Relaxed point defects in ZrCuSi (Pnma)

Each is one defect in a periodic cell, named by the atoms that it adds and removes. Nearby atoms may have rearranged, and its site needn't be the most stable one. Unless it was free, the lattice is the bulk crystal's, which may come from another functional.

One Zr vacancy (Cu16Si16Zr15), relaxed in r2SCAN:
47
Lattice="-6.5082 0 7.2409 -6.5082 0 -7.2409 6.5082 -7.8562 0" pbc="T T T"
Si -1.435 -6.874 -6.52
Zr -3.327 -4.941 -5.84
Zr -6.572 -0.993 -5.026
Si -4.695 -2.958 -4.349
Cu -2.186 -2.943 -4.164
Cu -2.114 -6.874 -4.135
Cu -4.357 -4.912 -3.079
Cu -4.368 -0.993 -3.079
Si -1.793 -4.907 -2.879
Si -8.302 -0.985 -2.879
Si -1.826 -0.979 -2.903
Zr -6.456 -2.978 -2.211
Zr 0.052 -2.914 -2.211
Zr -3.184 -6.874 -1.429
Zr 3.279 -6.874 -1.432
Zr -3.205 -2.945 -1.412
Si -5.073 -4.923 -0.724
Si 1.41 -4.902 -0.74
Si -5.099 -0.99 -0.74
Cu -7.628 -4.918 -0.55
Cu -1.063 -4.94 -0.578
Cu -7.571 -0.952 -0.578
Cu -1.12 -0.974 -0.55
Cu 1.033 -6.874 0.461
Cu -5.386 -6.874 0.567
Cu -5.389 -2.956 0.555
Cu 1.119 -2.936 0.555
Si -1.438 -6.874 0.739
Si -7.947 -2.944 0.728
Si -1.439 -2.948 0.728
Zr -3.305 -4.909 1.409
Zr -9.813 -0.983 1.409
Zr -3.327 -0.951 1.401
Zr -6.572 -4.899 2.215
Zr -0.069 -4.906 2.2
Zr -6.577 -0.986 2.2
Si -4.676 -6.874 2.902
Si 1.797 -6.874 2.871
Si -4.695 -2.934 2.892
Cu -2.145 -6.874 3.059
Cu -2.186 -2.949 3.077
Cu -4.368 -4.899 4.162
Cu -4.357 -0.98 4.162
Si -1.826 -4.913 4.338
Zr 0.054 -6.874 5.03
Zr -3.205 -2.947 5.829
Si -5.073 -0.969 6.517

One Cu vacancy (Cu15Si16Zr16), relaxed in r2SCAN:
47
Lattice="-6.5082 0 7.2409 -6.5082 0 -7.2409 6.5082 -7.8562 0" pbc="T T T"
Zr -3.32 -4.893 -5.82
Zr -6.533 -0.915 -5.092
Si -4.688 -2.936 -4.338
Cu -2.154 -6.874 -4.181
Cu -2.11 -2.951 -4.184
Cu -4.37 -4.9 -3.062
Cu -4.38 -0.988 -3.049
Si -1.813 -4.91 -2.923
Si -8.321 -0.982 -2.923
Si -1.817 -0.986 -2.898
Zr 0.049 -6.874 -2.201
Zr -6.447 -2.944 -2.199
Zr 0.062 -2.948 -2.199
Zr -3.225 -6.874 -1.418
Zr 3.29 -6.874 -1.44
Zr -3.198 -2.943 -1.423
Si -5.075 -4.959 -0.684
Si 1.425 -4.904 -0.707
Si -5.084 -0.988 -0.707
Si -11.583 -0.933 -0.684
Cu -1.123 -4.911 -0.568
Cu -7.631 -0.981 -0.568
Cu -7.608 -4.92 -0.549
Cu -1.1 -0.972 -0.549
Cu 1.109 -6.874 0.559
Cu -5.386 -2.965 0.555
Cu 1.122 -2.927 0.555
Si -1.445 -6.874 0.708
Si 5.021 -6.874 0.704
Si -7.937 -2.949 0.711
Si -1.429 -2.943 0.711
Zr -3.3 -4.911 1.435
Zr -9.808 -0.981 1.435
Zr -3.32 -0.999 1.421
Zr -6.533 -4.977 2.149
Zr -0.051 -4.903 2.198
Zr -6.559 -0.989 2.198
Si -4.655 -6.874 2.922
Si 1.815 -6.874 2.917
Si -4.688 -2.956 2.903
Cu -2.098 -6.874 3.069
Cu -2.11 -2.941 3.057
Cu -4.38 -4.904 4.191
Cu -4.37 -0.992 4.179
Si -1.817 -4.906 4.343
Zr 0.068 -6.874 5.088
Zr -3.198 -2.949 5.818

One Si vacancy (Cu16Si15Zr16), relaxed in r2SCAN:
47
Lattice="-6.5082 0 7.2409 -6.5082 0 -7.2409 6.5082 -7.8562 0" pbc="T T T"
Si -1.416 -6.874 -6.532
Zr -3.306 -4.906 -5.836
Zr -6.559 -0.98 -5.036
Si -4.698 -2.965 -4.344
Cu -2.159 -6.874 -4.172
Cu -2.134 -2.962 -4.173
Cu -4.359 -4.949 -3.066
Cu -4.374 -0.99 -3.06
Si -1.815 -4.923 -2.889
Si -8.323 -0.969 -2.889
Si -1.838 -0.986 -2.912
Zr 0.074 -6.874 -2.226
Zr -6.45 -2.961 -2.218
Zr 0.059 -2.931 -2.218
Zr 3.32 -6.874 -1.416
Zr -3.192 -2.97 -1.412
Zr -3.143 -6.874 -1.335
Si -5.075 -4.925 -0.717
Si 1.421 -4.906 -0.721
Si -5.087 -0.986 -0.721
Cu -7.625 -4.902 -0.561
Cu -1.116 -0.99 -0.561
Cu -1.075 -4.985 -0.514
Cu -7.583 -0.907 -0.514
Cu 1.101 -6.874 0.499
Cu -5.394 -2.956 0.545
Cu 1.114 -2.936 0.545
Cu -5.359 -6.874 0.561
Si -1.425 -2.965 0.712
Si -7.933 -2.928 0.712
Zr -3.314 -4.878 1.444
Zr -9.822 -1.014 1.444
Zr -3.306 -0.986 1.405
Zr -6.559 -4.912 2.205
Zr -0.079 -4.928 2.175
Zr -6.587 -0.964 2.175
Si -4.672 -6.874 2.888
Si 1.798 -6.874 2.853
Si -4.698 -2.928 2.897
Cu -2.193 -6.874 3.067
Cu -2.134 -2.93 3.067
Cu -4.374 -4.902 4.181
Cu -4.359 -0.943 4.175
Si -1.838 -4.906 4.329
Zr 0.038 -6.874 4.998
Zr -3.192 -2.922 5.829
Si -5.075 -0.967 6.524
